Relaxed crystal structures

KSrGa2Sn2 (P63/mmc), relaxed in r2SCAN:
{"group": "P6_3/mmc", "cell": {"a": 4.528, "c": 20.66}, "sites": [["K", "2a", 0, 0, 0], ["Sr", "2b", 0, 0, 0.25], ["Ga", "4f", "1/3", "2/3", 0.1548], ["Sn", "4f", "1/3", "2/3", 0.6254]]}

KCaGa2Sn2 (P63/mmc), relaxed in r2SCAN:
{"group": "P6_3/mmc", "cell": {"a": 4.476, "c": 20.032}, "sites": [["K", "2a", 0, 0, 0], ["Ca", "2b", 0, 0, 0.25], ["Ga", "4f", "1/3", "2/3", 0.169], ["Sn", "4f", "1/3", "2/3", 0.6291]]}

NaSrGa2Sn2 (P63/mmc), no spin, relaxed in r2SCAN:
{"group": "P6_3/mmc", "cell": {"a": 4.498, "c": 18.229}, "sites": [["Sr", "2a", 0, 0, 0], ["Na", "2b", 0, 0, 0.25], ["Ga", "4f", "1/3", "2/3", 0.167], ["Sn", "4f", "1/3", "2/3", 0.6231]]}

CsBaGa2Sn2 (P63/mmc), relaxed in r2SCAN:
{"group": "P6_3/mmc", "cell": {"a": 4.604, "c": 22.876}, "sites": [["Cs", "2a", 0, 0, 0], ["Ba", "2b", 0, 0, 0.25], ["Ga", "4f", "1/3", "2/3", 0.152], ["Sn", "4f", "1/3", "2/3", 0.631]]}

NaBaGa2Sn2 (P63/mmc), no spin, relaxed in r2SCAN:
{"group": "P6_3/mmc", "cell": {"a": 4.549, "c": 19.904}, "sites": [["Na", "2a", 0, 0, 0], ["Ba", "2b", 0, 0, 0.25], ["Ga", "4f", "1/3", "2/3", 0.1367], ["Sn", "4f", "1/3", "2/3", 0.6109]]}

NaCaGa2Sn2 (P63/mmc), relaxed in r2SCAN:
{"group": "P6_3/mmc", "cell": {"a": 4.445, "c": 18.595}, "sites": [["Na", "2a", 0, 0, 0], ["Ca", "2b", 0, 0, 0.25], ["Ga", "4f", "1/3", "2/3", 0.1623], ["Sn", "4f", "1/3", "2/3", 0.6183]]}

NaLaZn2Sn2 (P63/mmc), no spin, relaxed in r2SCAN:
{"group": "P6_3/mmc", "cell": {"a": 4.632, "c": 15.441}, "sites": [["Na", "2a", 0, 0, 0], ["La", "2b", 0, 0, 0.25], ["Zn", "4f", "1/3", "2/3", 0.1132], ["Sn", "4f", "1/3", "2/3", 0.6169]]}

NaLaZn2Sn2 (P63/mmc), relaxed in r2SCAN:
{"group": "P6_3/mmc", "cell": {"a": 4.632, "c": 15.442}, "sites": [["Na", "2a", 0, 0, 0], ["La", "2b", 0, 0, 0.25], ["Zn", "4f", "1/3", "2/3", 0.1132], ["Sn", "4f", "1/3", "2/3", 0.6169]]}
